Relaxed structures from a DFT study of the etch step (*O)3Si(CH3) + HF(g) + HF(g) → (*O)3SiF + CH4(g) + HF(g) (HF replacing CH3, with a second HF as the proton's relay) on amorphous SiO2 with 4.1 Si-CH3 per nm²

They can include metastable forms, forms that only their symmetry keeps from distorting, and reference structures, such as a clean host or a free molecule. Many lattices were held, and may come from another functional. Learned potentials proposed many of the starting structures, and made any amorphous part.

A slab (5 C, 1 F, 21 H, 54 O and 29 Si atoms), relaxed in r2SCAN+rVV10 with the first 34 atoms held:
110
Lattice="12.0481 0 0 -0.1842 12.0409 0 0 0 27.5" pbc="T T F"
H 6.495 8.504 6
H 1.397 2.37 6.221
H 5.891 4.253 6.189
H 11.44 11.547 6.235
O 0.269 11.591 6.618
O 0.771 2.226 6.933
O 8.161 3.645 7.092
H 10.633 4.226 7.212
Si 6.606 3.958 7.436
Si 6.571 8.685 7.449
Si 0.771 0.764 7.654
O 7.192 10.182 7.743
H 2.94 4.14 7.884
Si 9.444 3.98 8.027
O 5.941 2.668 8.148
O 7.549 7.546 8.092
O 5.076 8.57 8.086
O 2.237 0.405 8.21
O 6.488 5.182 8.481
O 9.145 0.083 8.704
O 11.695 0.874 8.784
O 9.067 5.368 8.81
O 3.884 10.753 8.875
O 9.703 2.679 8.951
Si 7.654 6.183 8.968
Si 7.948 10.878 9
Si 3.326 0.06 9.347
Si 10.2 1.178 9.301
Si 4.285 9.267 9.312
O 8.806 9.659 9.647
O 2.968 8.441 9.835
O 6.863 11.426 10.101
O 5.329 9.28 10.562
O 2.308 11.819 10.685
Si 3.004 4.309 9.335
O 2.995 5.902 9.483
O 4.469 1.165 9.659
Si 5.355 2.518 9.662
O 4.374 3.749 9.988
O 1.789 3.628 10.168
O 7.331 6.448 10.53
Si 2.846 7.033 10.599
O 6.526 2.617 10.795
O 10.349 1.089 10.899
Si 9.214 9.478 11.207
O 1.416 6.815 11.337
O 10.691 10.045 11.442
O 11.718 3.288 11.57
O 4.138 7.038 11.595
Si 1.289 3.346 11.686
O 9.044 7.965 11.716
Si 7.109 11.46 11.713
O 9.032 3.15 11.803
Si 10.458 2.342 11.923
Si 4.985 8.4 11.921
O 7.966 0.837 12.036
Si 7.595 2.399 11.987
Si 7.706 7.077 11.97
Si 2.021 0.322 12.128
O 8.183 10.337 12.099
O 1.973 1.957 12.216
O 0.332 11.861 12.343
O 6.427 7.956 12.512
O 1.668 4.598 12.682
Si 11.46 10.609 12.743
Si 1.171 6.157 12.809
O 5.895 11.29 12.771
O 4.002 9.27 12.866
O 8.054 5.98 13.082
O 0.346 9.366 13.185
O 2.784 11.668 13.247
O 10.759 1.782 13.396
O 11.723 6.196 13.447
O 7.056 2.698 13.497
O 1.957 7.207 13.794
Si 3.385 10.321 13.941
O 10.421 11.198 13.861
H 8.94 3.463 14.202
H 10.446 4.286 14.266
Si 1.166 8.552 14.323
Si 5.995 11.219 14.435
Si 10.361 0.662 14.496
Si 8.568 5.816 14.637
H 7.085 9.079 14.68
H 8.306 10.343 14.739
O 8.793 0.975 14.837
Si 7.396 1.793 14.823
C 9.474 4.215 14.756
O 2.274 9.581 14.866
O 6.25 0.695 15.006
Si 11.314 6.648 15.005
O 9.72 6.95 14.993
O 4.552 10.716 14.959
C 7.296 10.085 15.052
O 0.054 8.045 15.377
H 6.342 5.295 15.503
H 6.701 7.016 15.7
H 0.403 0.692 15.757
H 9.614 3.882 15.785
C 7.125 6.01 15.766
H 11.968 4.396 15.875
C 11.393 0.83 16.003
F 7.323 2.763 16.063
H 7.253 10.061 16.145
C 11.925 5.419 16.248
H 11.275 1.815 16.461
H 0.886 5.713 16.551
H 11.125 0.075 16.745
H 7.41 5.83 16.806
H 11.302 5.426 17.147

A slab (5 C, 1 F, 21 H, 54 O and 29 Si atoms), relaxed in r2SCAN+rVV10 with the first 34 atoms held:
110
Lattice="12.0481 0 0 -0.1842 12.0409 0 0 0 27.5" pbc="T T F"
H 6.495 8.504 6
H 1.397 2.37 6.221
H 5.891 4.253 6.189
H 11.44 11.547 6.235
O 0.269 11.591 6.618
O 0.771 2.226 6.933
O 8.161 3.645 7.092
H 10.633 4.226 7.212
Si 6.606 3.958 7.436
Si 6.571 8.685 7.449
Si 0.771 0.764 7.654
O 7.192 10.182 7.743
H 2.94 4.14 7.884
Si 9.444 3.98 8.027
O 5.941 2.668 8.148
O 7.549 7.546 8.092
O 5.076 8.57 8.086
O 2.237 0.405 8.21
O 6.488 5.182 8.481
O 9.145 0.083 8.704
O 11.695 0.874 8.784
O 9.067 5.368 8.81
O 3.884 10.753 8.875
O 9.703 2.679 8.951
Si 7.654 6.183 8.968
Si 7.948 10.878 9
Si 3.326 0.06 9.347
Si 10.2 1.178 9.301
Si 4.285 9.267 9.312
O 8.806 9.659 9.647
O 2.968 8.441 9.835
O 6.863 11.426 10.101
O 5.329 9.28 10.562
O 2.308 11.819 10.685
Si 3.004 4.309 9.335
O 2.994 5.903 9.484
O 4.469 1.165 9.66
Si 5.355 2.518 9.662
O 4.374 3.749 9.988
O 1.789 3.628 10.169
O 7.331 6.448 10.53
Si 2.846 7.033 10.599
O 6.525 2.617 10.796
O 10.348 1.089 10.899
Si 9.214 9.477 11.207
O 1.416 6.817 11.339
O 10.693 10.044 11.438
O 11.718 3.287 11.571
O 4.138 7.039 11.595
Si 1.289 3.347 11.686
O 9.044 7.965 11.717
Si 7.109 11.46 11.713
O 9.033 3.15 11.802
Si 10.458 2.342 11.922
Si 4.986 8.4 11.921
O 7.965 0.838 12.037
Si 7.596 2.401 11.988
Si 7.706 7.076 11.971
Si 2.021 0.324 12.128
O 8.183 10.338 12.097
O 1.974 1.958 12.216
O 0.332 11.863 12.341
O 6.427 7.955 12.513
O 1.665 4.6 12.683
Si 11.462 10.609 12.739
Si 1.169 6.159 12.811
O 5.894 11.291 12.769
O 4.002 9.27 12.867
O 8.057 5.978 13.08
O 0.352 9.368 13.178
O 2.784 11.669 13.247
O 10.758 1.781 13.396
O 11.72 6.2 13.448
O 7.061 2.701 13.499
O 1.955 7.207 13.797
Si 3.385 10.323 13.94
O 10.42 11.195 13.855
H 8.953 3.459 14.209
H 10.454 4.289 14.28
Si 1.166 8.556 14.321
Si 5.995 11.222 14.433
Si 10.362 0.657 14.493
Si 8.567 5.814 14.636
H 7.064 9.076 14.709
H 8.3 10.327 14.701
O 8.796 0.973 14.839
Si 7.399 1.793 14.824
C 9.48 4.217 14.764
O 2.274 9.584 14.865
O 6.251 0.697 15.003
Si 11.311 6.656 15.005
O 9.715 6.953 14.994
C 7.296 10.088 15.048
O 4.552 10.72 14.959
O 0.048 8.055 15.372
H 6.339 5.287 15.491
H 0.41 0.689 15.745
H 6.693 7.009 15.691
H 9.615 3.887 15.795
C 7.119 6.005 15.759
H -0.028 4.419 15.866
C 11.4 0.816 15.997
F 7.326 2.762 16.065
H 7.285 10.094 16.142
C 11.924 5.433 16.255
H 11.276 1.794 16.468
H 0.861 5.76 16.598
H 11.142 0.048 16.731
H 7.398 5.824 16.8
H 11.268 5.399 17.13
